Relaxed point defects in B5S3Se2 (R-3m)

Each is one defect in a periodic cell, named by the atoms that it adds and removes. Nearby atoms may have rearranged, and its site needn't be the most stable one. Unless it was free, the lattice is the bulk crystal's, which may come from another functional.

One interstitial H atom (B160HS96Se64, charge +1), relaxed in r2SCAN+rVV10:
321
Lattice="-12.5435 0 0 -6.2718 -10.863 0 -6.2718 3.621 34.5876" pbc="T T T"
B -17.247 -8.147 0.848
B -14.111 -8.147 0.848
B -10.975 -8.148 0.848
B -7.839 -8.148 0.848
B -15.679 -5.432 0.848
B -12.543 -5.432 0.848
B -9.407 -5.432 0.848
B -6.271 -5.432 0.848
B -14.111 -2.716 0.848
B -10.975 -2.716 0.848
B -7.839 -2.716 0.848
B -4.703 -2.716 0.848
B -12.543 0 0.848
B -9.407 0 0.848
B -6.271 0 0.848
B -3.135 0 0.848
S -15.678 -9.052 1.662
S -12.542 -9.052 1.662
S -9.406 -9.052 1.662
S -6.27 -9.052 1.662
S -14.11 -6.336 1.662
S -10.974 -6.336 1.662
S -7.838 -6.336 1.662
S -4.702 -6.336 1.662
S -12.542 -3.62 1.662
S -9.406 -3.62 1.662
S -6.27 -3.62 1.662
S -3.134 -3.62 1.662
S -10.974 -0.905 1.662
S -7.838 -0.905 1.662
S -4.702 -0.905 1.662
S -1.566 -0.905 1.662
S -17.253 -8.145 5.073
S -14.116 -8.145 5.073
S -10.98 -8.145 5.073
S -7.844 -8.145 5.073
S -15.685 -5.429 5.073
S -12.548 -5.429 5.073
S -9.411 -5.429 5.073
S -6.277 -5.429 5.073
S -14.117 -2.713 5.074
S -10.98 -2.713 5.074
S -7.844 -2.714 5.074
S -4.709 -2.713 5.074
S -12.548 0.003 5.074
S -9.412 0.002 5.074
S -6.276 0.002 5.073
S -3.14 0.002 5.073
B -18.819 -9.049 5.887
B -15.684 -9.05 5.885
B -12.547 -9.05 5.885
B -9.411 -9.05 5.885
B -17.252 -6.333 5.886
B -14.116 -6.333 5.885
B -10.978 -6.334 5.885
B -7.843 -6.334 5.887
B -15.684 -3.618 5.886
B -12.547 -3.617 5.885
B -9.411 -3.618 5.887
B -6.275 -3.618 5.888
B -14.115 -0.902 5.887
B -10.979 -0.902 5.887
B -7.843 -0.903 5.887
B -4.707 -0.903 5.887
B -12.546 -9.051 7.58
B -18.817 -9.048 7.582
B -15.682 -9.049 7.58
B -9.409 -9.049 7.58
B -17.251 -6.332 7.581
B -14.115 -6.332 7.58
B -10.976 -6.332 7.58
B -7.841 -6.332 7.582
B -15.683 -3.616 7.581
B -12.545 -3.616 7.58
B -9.408 -3.616 7.582
B -6.274 -3.616 7.583
B -14.114 -0.902 7.582
B -10.977 -0.902 7.582
B -7.842 -0.903 7.582
B -4.706 -0.903 7.582
S -17.248 -9.953 8.398
S -14.113 -9.953 8.396
S -10.977 -9.953 8.396
S -7.841 -9.953 8.398
S -15.681 -7.238 8.394
S -12.545 -7.238 8.396
S -9.408 -7.238 8.395
S -6.273 -7.236 8.399
S -14.113 -4.521 8.394
S -10.977 -4.521 8.395
S -7.841 -4.521 8.4
S -4.705 -4.522 8.399
S -12.544 -1.806 8.398
S -9.408 -1.806 8.4
S -6.273 -1.805 8.4
S -3.138 -1.806 8.399
Se -12.543 -9.123 11.805
Se -14.171 -6.304 11.782
Se -10.92 -6.307 11.803
Se -18.813 -9.055 11.89
Se -15.683 -9.059 11.893
Se -9.402 -9.057 11.891
Se -17.249 -6.339 11.911
Se -7.837 -6.338 11.904
Se -15.681 -3.62 11.908
Se -12.543 -3.616 11.892
Se -9.409 -3.622 11.91
Se -6.274 -3.624 11.898
Se -14.111 -0.909 11.89
Se -10.972 -0.908 11.888
Se -7.839 -0.907 11.908
Se -4.706 -0.911 11.903
B -12.547 -7.244 12.406
B -15.668 -7.257 12.843
B -9.41 -7.257 12.843
B -18.816 -7.25 12.849
B -14.095 -4.53 12.841
B -10.991 -4.527 12.848
B -15.676 -1.808 12.849
B -12.541 -1.804 12.842
B -14.103 0.899 12.841
B -10.98 0.898 12.842
B -7.848 0.916 12.85
B -4.692 0.911 12.843
B -17.25 -4.526 12.854
B -7.838 -4.528 12.855
B -9.41 -1.81 12.851
B -6.272 -1.817 12.855
H -12.623 -7.196 13.69
B -18.815 -7.24 14.526
B -15.668 -7.232 14.533
B -9.411 -7.231 14.529
B -17.253 -4.525 14.534
B -14.117 -4.541 14.531
B -10.969 -4.539 14.536
B -7.833 -4.526 14.535
B -15.682 -1.814 14.526
B -12.541 -1.81 14.522
B -9.402 -1.815 14.528
B -6.27 -1.821 14.535
B -14.105 0.901 14.521
B -10.977 0.901 14.522
B -7.825 0.902 14.538
B -4.715 0.896 14.53
B -12.546 -7.241 14.973
Se -20.38 -8.151 15.469
Se -17.246 -8.149 15.467
Se -18.814 -5.434 15.486
Se -15.682 -5.43 15.484
Se -9.402 -5.432 15.484
Se -17.244 -2.717 15.486
Se -14.11 -2.714 15.469
Se -10.972 -2.714 15.472
Se -7.838 -2.718 15.487
Se -15.672 -0.003 15.47
Se -12.54 -0.003 15.479
Se -9.408 -0.003 15.471
Se -6.268 -0.008 15.486
Se -14.168 -8.183 15.591
Se -10.918 -8.184 15.565
Se -12.543 -5.362 15.592
Se -18.818 -7.24 19.11
Se -15.685 -7.238 19.115
Se -12.548 -7.24 19.118
Se -9.41 -7.24 19.117
Se -17.251 -4.525 19.111
Se -14.118 -4.523 19.115
Se -10.979 -4.523 19.117
Se -7.842 -4.525 19.113
Se -15.682 -1.809 19.11
Se -12.548 -1.808 19.111
Se -9.412 -1.808 19.112
Se -6.274 -1.81 19.113
Se -14.115 0.907 19.11
Se -10.979 0.908 19.112
Se -7.843 0.907 19.117
Se -4.707 0.907 19.117
B -20.384 -8.146 20.061
B -17.252 -8.145 20.062
B -14.117 -8.145 20.063
B -10.977 -8.145 20.063
B -18.817 -5.43 20.06
B -15.684 -5.428 20.064
B -12.547 -5.426 20.063
B -9.409 -5.428 20.062
B -17.248 -2.714 20.06
B -14.114 -2.711 20.062
B -10.979 -2.711 20.062
B -7.843 -2.713 20.06
B -15.68 0.001 20.061
B -12.546 0.003 20.06
B -9.412 0.002 20.061
B -6.274 0.001 20.062
B -20.386 -8.146 21.743
B -17.25 -8.146 21.744
B -14.113 -8.145 21.745
B -10.978 -8.146 21.745
B -18.818 -5.43 21.743
B -15.683 -5.429 21.746
B -12.545 -5.43 21.746
B -9.409 -5.43 21.745
B -17.249 -2.714 21.743
B -14.113 -2.712 21.744
B -10.978 -2.714 21.744
B -7.842 -2.714 21.743
B -15.682 0.002 21.743
B -12.546 0.003 21.743
B -9.41 0.002 21.744
B -6.273 0.001 21.745
Se -20.384 -6.335 22.692
Se -17.25 -6.335 22.691
Se -14.113 -6.334 22.692
Se -10.976 -6.336 22.692
Se -18.816 -3.619 22.69
Se -15.68 -3.618 22.691
Se -12.545 -3.619 22.691
Se -9.409 -3.619 22.691
Se -17.248 -0.903 22.692
Se -14.113 -0.902 22.691
Se -10.977 -0.903 22.69
Se -7.841 -0.904 22.691
Se -15.681 1.813 22.693
Se -12.546 1.813 22.691
Se -9.408 1.813 22.691
Se -6.273 1.812 22.693
S -21.95 -5.437 26.188
S -18.815 -5.437 26.188
S -15.679 -5.437 26.188
S -12.543 -5.437 26.188
S -20.383 -2.721 26.188
S -17.247 -2.721 26.188
S -14.111 -2.721 26.188
S -10.975 -2.721 26.188
S -18.815 -0.005 26.188
S -15.679 -0.005 26.188
S -12.543 -0.005 26.188
S -9.407 -0.005 26.188
S -17.247 2.71 26.188
S -14.111 2.71 26.188
S -10.975 2.71 26.188
S -7.839 2.71 26.188
B -20.382 -6.341 27.003
B -17.246 -6.341 27.003
B -14.11 -6.341 27.003
B -10.974 -6.341 27.003
B -18.814 -3.626 27.003
B -15.678 -3.625 27.003
B -12.542 -3.626 27.003
B -9.406 -3.626 27.003
B -17.246 -0.91 27.003
B -14.11 -0.91 27.003
B -10.974 -0.91 27.003
B -7.838 -0.91 27.003
B -15.678 1.806 27.003
B -12.542 1.806 27.003
B -9.406 1.806 27.003
B -6.27 1.806 27.003
B -20.38 -6.34 28.698
B -17.244 -6.34 28.698
B -14.108 -6.34 28.698
B -10.972 -6.34 28.698
B -18.812 -3.624 28.698
B -15.676 -3.624 28.698
B -12.54 -3.624 28.698
B -9.405 -3.624 28.698
B -17.244 -0.909 28.698
B -14.108 -0.909 28.698
B -10.972 -0.909 28.698
B -7.837 -0.909 28.698
B -15.676 1.807 28.698
B -12.54 1.807 28.698
B -9.404 1.807 28.698
B -6.269 1.807 28.698
S -21.947 -7.245 29.512
S -18.811 -7.245 29.511
S -15.675 -7.245 29.511
S -12.539 -7.245 29.512
S -20.379 -4.529 29.512
S -17.243 -4.529 29.511
S -14.107 -4.529 29.512
S -10.971 -4.529 29.512
S -18.811 -1.813 29.512
S -15.675 -1.813 29.512
S -12.539 -1.813 29.512
S -9.404 -1.813 29.512
S -17.243 0.902 29.512
S -14.107 0.902 29.512
S -10.971 0.902 29.512
S -7.836 0.902 29.512
S -23.521 -6.339 32.927
S -20.385 -6.339 32.927
S -17.249 -6.339 32.927
S -14.113 -6.339 32.927
S -21.953 -3.623 32.927
S -18.817 -3.623 32.927
S -15.681 -3.623 32.927
S -12.545 -3.623 32.927
S -20.385 -0.907 32.927
S -17.249 -0.907 32.927
S -14.113 -0.907 32.927
S -10.977 -0.907 32.927
S -18.817 1.808 32.927
S -15.681 1.808 32.927
S -12.545 1.808 32.927
S -9.409 1.808 32.927
B -21.952 -7.243 33.74
B -18.816 -7.243 33.74
B -15.68 -7.243 33.74
B -12.544 -7.243 33.74
B -20.384 -4.528 33.74
B -17.248 -4.528 33.74
B -14.112 -4.528 33.74
B -10.976 -4.528 33.74
B -18.816 -1.812 33.741
B -15.68 -1.812 33.74
B -12.544 -1.812 33.74
B -9.408 -1.812 33.74
B -17.248 0.904 33.74
B -14.112 0.904 33.74
B -10.976 0.904 33.74
B -7.84 0.904 33.74

One interstitial H atom (B160HS96Se64, charge -1), loosely relaxed in r2SCAN+rVV10:
321
Lattice="-12.5435 0 0 -6.2718 -10.863 0 -6.2718 3.621 34.5876" pbc="T T T"
B -17.247 -8.147 0.853
B -14.112 -8.147 0.852
B -10.975 -8.146 0.853
B -7.839 -8.147 0.852
B -15.679 -5.432 0.851
B -12.544 -5.431 0.854
B -9.407 -5.431 0.854
B -6.272 -5.432 0.851
B -14.111 -2.717 0.851
B -10.974 -2.717 0.861
B -7.84 -2.717 0.851
B -4.704 -2.716 0.851
B -12.541 -0.001 0.855
B -9.408 -0.001 0.855
B -6.272 0 0.851
B -3.135 0 0.851
S -15.678 -9.051 1.664
S -12.542 -9.052 1.664
S -9.406 -9.052 1.664
S -6.271 -9.051 1.664
S -14.112 -6.337 1.663
S -10.974 -6.336 1.666
S -7.837 -6.336 1.664
S -4.703 -6.335 1.662
S -12.546 -3.622 1.664
S -9.402 -3.622 1.666
S -6.27 -3.621 1.662
S -3.136 -3.621 1.662
S -10.973 -0.904 1.67
S -7.837 -0.906 1.663
S -4.703 -0.904 1.662
S -1.568 -0.905 1.662
S -10.98 -2.903 4.931
S -17.246 -8.123 5.044
S -12.604 0.02 5.025
S -9.352 0.022 5.022
S -10.979 -8.168 5.072
S -14.104 -8.135 5.087
S -7.855 -8.139 5.086
S -12.569 -5.471 5.068
S -9.388 -5.472 5.07
S -15.678 -5.438 5.068
S -6.28 -5.436 5.071
S -14.109 -2.732 5.053
S -7.854 -2.725 5.053
S -4.709 -2.722 5.064
S -6.267 -0.011 5.064
S -3.14 -0.012 5.062
B -12.485 -3.647 5.83
B -9.471 -3.644 5.83
B -18.826 -9.061 5.886
B -15.672 -9.064 5.886
B -12.547 -9.059 5.881
B -9.409 -9.06 5.88
B -14.097 -6.353 5.884
B -10.978 -6.352 5.866
B -7.857 -6.353 5.885
B -17.249 -6.339 5.873
B -15.668 -3.626 5.867
B -6.292 -3.621 5.867
B -14.105 -0.917 5.856
B -7.848 -0.91 5.856
B -4.703 -0.905 5.872
B -10.977 -0.3 6.034
H -17.25 -10.014 6.316
B -12.526 -3.624 7.53
B -9.429 -3.624 7.529
B -12.547 -9.058 7.576
B -9.404 -9.06 7.575
B -18.809 -9.05 7.615
B -15.689 -9.047 7.614
B -17.248 -6.333 7.572
B -14.112 -6.333 7.577
B -10.978 -6.343 7.564
B -7.843 -6.335 7.576
B -15.674 -3.621 7.563
B -6.282 -3.619 7.563
B -14.105 -0.91 7.554
B -10.974 -0.855 7.63
B -7.849 -0.907 7.554
B -4.705 -0.91 7.568
S -14.106 -9.964 8.398
S -10.975 -9.962 8.389
S -7.845 -9.967 8.399
S -15.673 -7.225 8.4
S -12.542 -7.245 8.393
S -9.412 -7.246 8.39
S -6.278 -7.225 8.399
S -14.1 -4.519 8.376
S -10.977 -4.53 8.376
S -7.854 -4.519 8.372
S -4.706 -4.519 8.379
S -12.538 -1.814 8.361
S -9.411 -1.814 8.367
S -6.278 -1.809 8.378
S -3.131 -1.811 8.378
S -17.248 -9.901 8.574
Se -18.818 -9.052 11.892
Se -15.675 -9.055 11.895
Se -12.539 -9.057 11.891
Se -9.404 -9.056 11.889
Se -17.243 -6.341 11.891
Se -14.108 -6.34 11.891
Se -10.974 -6.341 11.891
Se -7.839 -6.341 11.891
Se -15.677 -3.626 11.89
Se -12.541 -3.624 11.89
Se -9.405 -3.624 11.889
Se -6.27 -3.623 11.89
Se -14.111 -0.908 11.89
Se -10.973 -0.912 11.891
Se -7.836 -0.908 11.89
Se -4.699 -0.908 11.888
B -18.813 -7.243 12.841
B -15.675 -7.245 12.842
B -12.541 -7.246 12.84
B -9.405 -7.246 12.84
B -17.245 -4.53 12.839
B -14.108 -4.53 12.839
B -10.972 -4.53 12.839
B -7.837 -4.53 12.839
B -15.677 -1.816 12.839
B -12.542 -1.814 12.84
B -9.403 -1.815 12.839
B -6.267 -1.813 12.839
B -14.109 0.901 12.841
B -10.975 0.902 12.836
B -7.835 0.901 12.841
B -4.699 0.901 12.84
B -18.811 -7.244 14.523
B -15.676 -7.247 14.523
B -12.541 -7.249 14.523
B -9.404 -7.248 14.522
B -17.245 -4.531 14.521
B -14.11 -4.532 14.522
B -10.971 -4.531 14.521
B -7.835 -4.53 14.521
B -15.678 -1.817 14.522
B -12.541 -1.817 14.522
B -9.402 -1.817 14.521
B -6.268 -1.816 14.521
B -14.109 0.899 14.523
B -10.972 0.899 14.519
B -7.835 0.897 14.523
B -4.701 0.898 14.522
Se -20.377 -8.152 15.472
Se -17.244 -8.153 15.472
Se -14.108 -8.155 15.472
Se -10.971 -8.154 15.471
Se -18.811 -5.434 15.475
Se -15.678 -5.436 15.473
Se -12.54 -5.436 15.469
Se -9.401 -5.436 15.471
Se -17.245 -2.722 15.474
Se -14.109 -2.721 15.472
Se -10.969 -2.72 15.471
Se -7.833 -2.721 15.475
Se -15.676 -0.007 15.473
Se -12.538 -0.005 15.471
Se -9.404 -0.006 15.472
Se -6.267 -0.007 15.475
Se -18.817 -7.238 19.109
Se -15.682 -7.238 19.109
Se -12.547 -7.239 19.11
Se -9.41 -7.238 19.11
Se -17.25 -4.522 19.109
Se -14.114 -4.521 19.109
Se -10.979 -4.521 19.11
Se -7.842 -4.522 19.109
Se -15.682 -1.808 19.109
Se -12.545 -1.806 19.109
Se -9.409 -1.806 19.108
Se -6.275 -1.806 19.108
Se -14.114 0.908 19.11
Se -10.978 0.908 19.109
Se -7.842 0.907 19.109
Se -4.706 0.909 19.11
B -20.385 -8.143 20.058
B -17.249 -8.144 20.058
B -14.113 -8.145 20.058
B -10.977 -8.144 20.059
B -18.817 -5.427 20.058
B -15.681 -5.427 20.058
B -12.546 -5.428 20.058
B -9.41 -5.427 20.058
B -17.25 -2.711 20.058
B -14.113 -2.711 20.059
B -10.976 -2.71 20.059
B -7.841 -2.711 20.059
B -15.681 0.003 20.059
B -12.545 0.004 20.059
B -9.41 0.004 20.059
B -6.273 0.004 20.059
B -20.384 -8.144 21.74
B -17.248 -8.142 21.74
B -14.112 -8.146 21.74
B -10.976 -8.145 21.741
B -18.814 -5.43 21.741
B -15.678 -5.429 21.74
B -12.546 -5.431 21.741
B -9.411 -5.431 21.741
B -17.248 -2.714 21.74
B -14.114 -2.715 21.741
B -10.976 -2.714 21.741
B -7.838 -2.714 21.741
B -15.681 0.002 21.741
B -12.546 0.002 21.741
B -9.407 0.004 21.741
B -6.271 0.004 21.741
Se -20.383 -6.333 22.689
Se -17.245 -6.332 22.693
Se -14.112 -6.338 22.694
Se -10.978 -6.336 22.692
Se -18.813 -3.621 22.692
Se -15.682 -3.62 22.693
Se -12.544 -3.62 22.689
Se -9.406 -3.62 22.689
Se -17.248 -0.905 22.691
Se -14.113 -0.905 22.69
Se -10.974 -0.902 22.688
Se -7.838 -0.903 22.689
Se -15.679 1.812 22.69
Se -12.543 1.813 22.689
Se -9.409 1.814 22.69
Se -6.272 1.814 22.692
S -21.951 -5.437 26.19
S -18.815 -5.437 26.19
S -15.679 -5.436 26.19
S -12.543 -5.436 26.189
S -20.383 -2.72 26.191
S -17.247 -2.72 26.19
S -14.111 -2.72 26.19
S -10.975 -2.721 26.191
S -18.815 -0.004 26.19
S -15.679 -0.004 26.189
S -12.544 -0.004 26.191
S -9.407 -0.004 26.191
S -17.247 2.711 26.19
S -14.111 2.711 26.19
S -10.975 2.711 26.19
S -7.839 2.711 26.19
B -20.382 -6.34 27.006
B -17.246 -6.341 27.006
B -14.11 -6.341 27.006
B -10.975 -6.341 27.006
B -18.814 -3.625 27.006
B -15.678 -3.625 27.006
B -12.543 -3.625 27.006
B -9.406 -3.625 27.006
B -17.246 -0.909 27.006
B -14.111 -0.909 27.006
B -10.975 -0.909 27.006
B -7.838 -0.909 27.006
B -15.678 1.806 27.006
B -12.542 1.807 27.006
B -9.406 1.807 27.006
B -6.27 1.807 27.006
B -20.381 -6.34 28.701
B -17.245 -6.34 28.701
B -14.109 -6.34 28.701
B -10.973 -6.34 28.701
B -18.813 -3.624 28.701
B -15.677 -3.624 28.701
B -12.541 -3.624 28.701
B -9.405 -3.624 28.701
B -17.246 -0.908 28.701
B -14.109 -0.909 28.701
B -10.973 -0.909 28.7
B -7.837 -0.908 28.7
B -15.677 1.807 28.701
B -12.541 1.807 28.701
B -9.405 1.807 28.7
B -6.269 1.807 28.701
S -21.948 -7.245 29.515
S -18.812 -7.245 29.514
S -15.676 -7.245 29.515
S -12.54 -7.245 29.515
S -20.38 -4.529 29.514
S -17.244 -4.529 29.514
S -14.108 -4.529 29.514
S -10.972 -4.529 29.515
S -18.813 -1.813 29.515
S -15.677 -1.813 29.514
S -12.54 -1.813 29.515
S -9.404 -1.813 29.516
S -17.244 0.903 29.515
S -14.108 0.902 29.515
S -10.972 0.902 29.515
S -7.837 0.903 29.515
S -23.521 -6.339 32.932
S -20.385 -6.339 32.931
S -17.248 -6.338 32.928
S -14.113 -6.339 32.93
S -21.952 -3.623 32.929
S -18.816 -3.623 32.93
S -15.681 -3.623 32.929
S -12.545 -3.623 32.929
S -20.384 -0.907 32.929
S -17.249 -0.906 32.933
S -14.114 -0.908 32.929
S -10.977 -0.907 32.928
S -18.816 1.808 32.933
S -15.682 1.808 32.934
S -12.544 1.81 32.928
S -9.409 1.809 32.928
B -21.952 -7.243 33.747
B -18.815 -7.243 33.744
B -15.68 -7.243 33.744
B -12.544 -7.243 33.748
B -20.383 -4.527 33.745
B -17.248 -4.527 33.745
B -14.112 -4.527 33.745
B -10.976 -4.527 33.745
B -18.816 -1.812 33.747
B -15.68 -1.812 33.747
B -12.544 -1.811 33.744
B -9.408 -1.811 33.744
B -14.111 0.904 33.745
B -10.976 0.905 33.744
B -7.841 0.904 33.745
B -17.248 0.903 33.752

One interstitial H atom (B160HS96Se64, atomic moments summing to 0.6 μB), relaxed in r2SCAN+rVV10:
321
Lattice="-12.5435 0 0 -6.2718 -10.863 0 -6.2718 3.621 34.5876" pbc="T T T"
B -17.247 -8.148 0.847
B -14.111 -8.148 0.847
B -10.975 -8.148 0.847
B -7.839 -8.148 0.847
B -15.679 -5.432 0.847
B -12.543 -5.432 0.847
B -9.407 -5.432 0.847
B -6.271 -5.432 0.847
B -14.111 -2.717 0.847
B -10.975 -2.717 0.847
B -7.839 -2.717 0.847
B -4.703 -2.717 0.847
B -12.543 -0.001 0.847
B -9.407 -0.001 0.847
B -6.271 -0.001 0.847
B -3.135 -0.001 0.847
S -15.678 -9.053 1.661
S -12.542 -9.053 1.661
S -9.406 -9.052 1.661
S -6.27 -9.053 1.661
S -14.11 -6.337 1.661
S -10.974 -6.337 1.661
S -7.838 -6.337 1.661
S -4.702 -6.337 1.661
S -12.542 -3.621 1.661
S -9.406 -3.621 1.661
S -6.27 -3.621 1.661
S -3.134 -3.621 1.661
S -10.974 -0.905 1.661
S -7.838 -0.905 1.661
S -4.702 -0.905 1.661
S -1.567 -0.905 1.661
S -17.253 -8.144 5.067
S -14.117 -8.144 5.067
S -10.981 -8.144 5.066
S -7.844 -8.144 5.067
S -15.685 -5.428 5.068
S -12.549 -5.428 5.067
S -9.412 -5.428 5.068
S -6.277 -5.428 5.068
S -14.117 -2.712 5.067
S -10.98 -2.712 5.067
S -7.844 -2.713 5.068
S -4.71 -2.713 5.068
S -12.549 0.003 5.069
S -9.413 0.002 5.067
S -6.277 0.003 5.068
S -3.141 0.002 5.067
B -18.82 -9.048 5.883
B -15.684 -9.049 5.88
B -12.548 -9.049 5.881
B -9.411 -9.049 5.88
B -17.252 -6.333 5.883
B -14.116 -6.333 5.882
B -10.98 -6.333 5.882
B -7.843 -6.333 5.883
B -15.684 -3.617 5.883
B -12.548 -3.616 5.88
B -9.412 -3.617 5.883
B -6.276 -3.617 5.885
B -14.116 -0.902 5.883
B -10.98 -0.901 5.883
B -7.844 -0.902 5.883
B -4.708 -0.902 5.883
B -18.818 -9.047 7.578
B -15.683 -9.048 7.574
B -12.547 -9.049 7.576
B -9.41 -9.048 7.574
B -17.251 -6.332 7.578
B -14.116 -6.331 7.576
B -10.977 -6.331 7.576
B -7.842 -6.332 7.577
B -15.683 -3.615 7.577
B -12.547 -3.615 7.574
B -9.41 -3.615 7.577
B -6.275 -3.616 7.58
B -14.115 -0.9 7.578
B -10.978 -0.9 7.578
B -7.843 -0.901 7.577
B -4.707 -0.901 7.577
S -17.249 -9.952 8.392
S -14.115 -9.952 8.389
S -10.976 -9.952 8.389
S -7.842 -9.952 8.392
S -15.683 -7.238 8.389
S -12.546 -7.236 8.39
S -9.409 -7.238 8.389
S -6.274 -7.236 8.394
S -14.113 -4.519 8.389
S -10.978 -4.519 8.389
S -7.842 -4.521 8.395
S -4.705 -4.521 8.395
S -12.546 -1.805 8.392
S -9.409 -1.805 8.394
S -6.274 -1.804 8.395
S -3.138 -1.805 8.394
Se -12.543 -9.133 11.743
Se -14.176 -6.302 11.744
Se -10.914 -6.302 11.743
Se -18.815 -9.053 11.896
Se -15.679 -9.055 11.899
Se -9.408 -9.054 11.895
Se -17.247 -6.344 11.92
Se -7.839 -6.344 11.917
Se -15.675 -3.623 11.917
Se -12.543 -3.623 11.896
Se -9.411 -3.624 11.917
Se -6.27 -3.624 11.901
Se -14.114 -0.909 11.895
Se -10.973 -0.909 11.896
Se -7.841 -0.907 11.918
Se -4.7 -0.907 11.915
B -12.543 -7.246 12.332
B -15.645 -7.249 12.846
B -9.441 -7.247 12.843
B -14.09 -4.556 12.844
B -10.995 -4.556 12.844
B -12.543 -1.812 12.843
B -14.11 0.902 12.842
B -10.976 0.902 12.844
B -7.826 0.933 12.845
B -4.715 0.933 12.842
B -18.815 -7.247 12.854
B -17.247 -4.529 12.856
B -7.837 -4.529 12.854
B -15.677 -1.813 12.852
B -9.408 -1.813 12.852
B -6.27 -1.814 12.855
H -12.542 -7.246 13.691
B -18.814 -7.245 14.528
B -15.645 -7.242 14.538
B -9.44 -7.241 14.536
B -14.098 -4.56 14.538
B -10.988 -4.56 14.537
B -17.247 -4.529 14.536
B -7.837 -4.528 14.534
B -15.678 -1.813 14.528
B -12.542 -1.814 14.524
B -9.406 -1.814 14.527
B -6.271 -1.815 14.536
B -14.11 0.902 14.523
B -10.975 0.902 14.525
B -7.82 0.929 14.537
B -4.723 0.928 14.537
B -12.542 -7.245 15.047
Se -20.382 -8.147 15.463
Se -17.245 -8.147 15.465
Se -18.814 -5.436 15.483
Se -15.679 -5.434 15.486
Se -9.405 -5.434 15.481
Se -17.243 -2.717 15.482
Se -14.112 -2.719 15.465
Se -10.971 -2.72 15.464
Se -7.839 -2.717 15.483
Se -15.68 -0.003 15.464
Se -12.543 -0.003 15.475
Se -9.403 -0.004 15.465
Se -6.27 -0.003 15.485
Se -14.173 -8.187 15.638
Se -10.908 -8.189 15.639
Se -12.543 -5.359 15.64
Se -18.82 -7.239 19.117
Se -15.684 -7.237 19.119
Se -12.547 -7.238 19.118
Se -9.411 -7.237 19.119
Se -17.251 -4.523 19.118
Se -14.116 -4.522 19.12
Se -10.978 -4.522 19.118
Se -7.845 -4.523 19.118
Se -15.682 -1.807 19.117
Se -12.547 -1.807 19.113
Se -9.412 -1.806 19.115
Se -6.276 -1.806 19.118
Se -14.116 0.91 19.114
Se -10.978 0.909 19.114
Se -7.843 0.907 19.118
Se -4.709 0.908 19.119
B -20.387 -8.143 20.064
B -17.251 -8.143 20.064
B -14.115 -8.144 20.065
B -10.978 -8.144 20.066
B -18.819 -5.427 20.064
B -15.683 -5.427 20.067
B -12.546 -5.426 20.065
B -9.411 -5.427 20.067
B -17.25 -2.711 20.064
B -14.114 -2.711 20.065
B -10.979 -2.711 20.064
B -7.843 -2.711 20.064
B -15.682 0.004 20.064
B -12.546 0.005 20.061
B -9.411 0.004 20.064
B -6.275 0.004 20.068
B -20.385 -8.144 21.746
B -17.251 -8.144 21.746
B -14.115 -8.144 21.747
B -10.978 -8.144 21.748
B -18.817 -5.428 21.746
B -15.683 -5.427 21.749
B -12.546 -5.427 21.747
B -9.409 -5.427 21.749
B -17.249 -2.713 21.746
B -14.113 -2.711 21.746
B -10.979 -2.711 21.746
B -7.843 -2.712 21.746
B -15.681 0.003 21.746
B -12.546 0.004 21.744
B -9.411 0.003 21.746
B -6.274 0.002 21.749
Se -20.384 -6.333 22.694
Se -17.25 -6.333 22.695
Se -14.114 -6.333 22.693
Se -10.977 -6.333 22.693
Se -18.817 -3.617 22.693
Se -15.68 -3.617 22.695
Se -12.545 -3.616 22.695
Se -9.41 -3.616 22.694
Se -17.248 -0.902 22.693
Se -14.112 -0.901 22.694
Se -10.978 -0.901 22.695
Se -7.843 -0.902 22.694
Se -15.68 1.813 22.693
Se -12.545 1.814 22.694
Se -9.411 1.814 22.694
Se -6.275 1.814 22.693
S -21.95 -5.437 26.189
S -18.814 -5.437 26.189
S -15.678 -5.437 26.189
S -12.542 -5.437 26.189
S -20.382 -2.721 26.189
S -17.246 -2.721 26.189
S -14.11 -2.721 26.189
S -10.974 -2.721 26.189
S -18.814 -0.006 26.189
S -15.678 -0.006 26.189
S -12.542 -0.006 26.189
S -9.406 -0.006 26.189
S -17.246 2.71 26.189
S -14.11 2.71 26.189
S -10.975 2.71 26.189
S -7.839 2.71 26.189
B -20.381 -6.342 27.004
B -17.245 -6.342 27.004
B -14.109 -6.342 27.004
B -10.973 -6.342 27.004
B -18.813 -3.626 27.004
B -15.677 -3.626 27.004
B -12.541 -3.626 27.004
B -9.406 -3.626 27.004
B -17.245 -0.91 27.004
B -14.109 -0.91 27.004
B -10.973 -0.91 27.004
B -7.838 -0.91 27.004
B -15.677 1.805 27.004
B -12.541 1.805 27.004
B -9.406 1.805 27.004
B -6.27 1.805 27.004
B -20.38 -6.341 28.699
B -17.244 -6.34 28.699
B -14.108 -6.341 28.699
B -10.972 -6.341 28.698
B -18.812 -3.625 28.699
B -15.676 -3.625 28.699
B -12.54 -3.625 28.699
B -9.404 -3.625 28.699
B -17.244 -0.909 28.699
B -14.108 -0.909 28.699
B -10.972 -0.909 28.699
B -7.836 -0.909 28.699
B -15.676 1.806 28.699
B -12.54 1.807 28.699
B -9.404 1.807 28.699
B -6.268 1.806 28.699
S -21.947 -7.245 29.513
S -18.811 -7.245 29.514
S -15.675 -7.245 29.513
S -12.539 -7.245 29.513
S -20.379 -4.53 29.514
S -17.243 -4.529 29.514
S -14.107 -4.53 29.513
S -10.971 -4.53 29.513
S -18.811 -1.814 29.514
S -15.675 -1.814 29.514
S -12.539 -1.814 29.513
S -9.403 -1.814 29.513
S -17.243 0.902 29.513
S -14.107 0.902 29.514
S -10.971 0.902 29.513
S -7.835 0.902 29.513
S -23.521 -6.339 32.926
S -20.385 -6.339 32.926
S -17.249 -6.339 32.926
S -14.113 -6.339 32.926
S -21.953 -3.624 32.926
S -18.817 -3.624 32.926
S -15.681 -3.624 32.926
S -12.545 -3.624 32.926
S -20.385 -0.908 32.926
S -17.249 -0.908 32.926
S -14.113 -0.908 32.926
S -10.977 -0.908 32.926
S -18.817 1.808 32.926
S -15.681 1.808 32.926
S -12.545 1.808 32.926
S -9.409 1.808 32.926
B -21.952 -7.244 33.74
B -18.816 -7.244 33.74
B -15.68 -7.244 33.74
B -12.545 -7.244 33.74
B -20.384 -4.528 33.74
B -17.248 -4.528 33.74
B -14.113 -4.528 33.74
B -10.977 -4.528 33.74
B -18.816 -1.812 33.74
B -15.681 -1.812 33.74
B -12.545 -1.812 33.74
B -9.409 -1.812 33.74
B -17.248 0.903 33.74
B -14.113 0.903 33.74
B -10.977 0.903 33.74
B -7.841 0.903 33.74
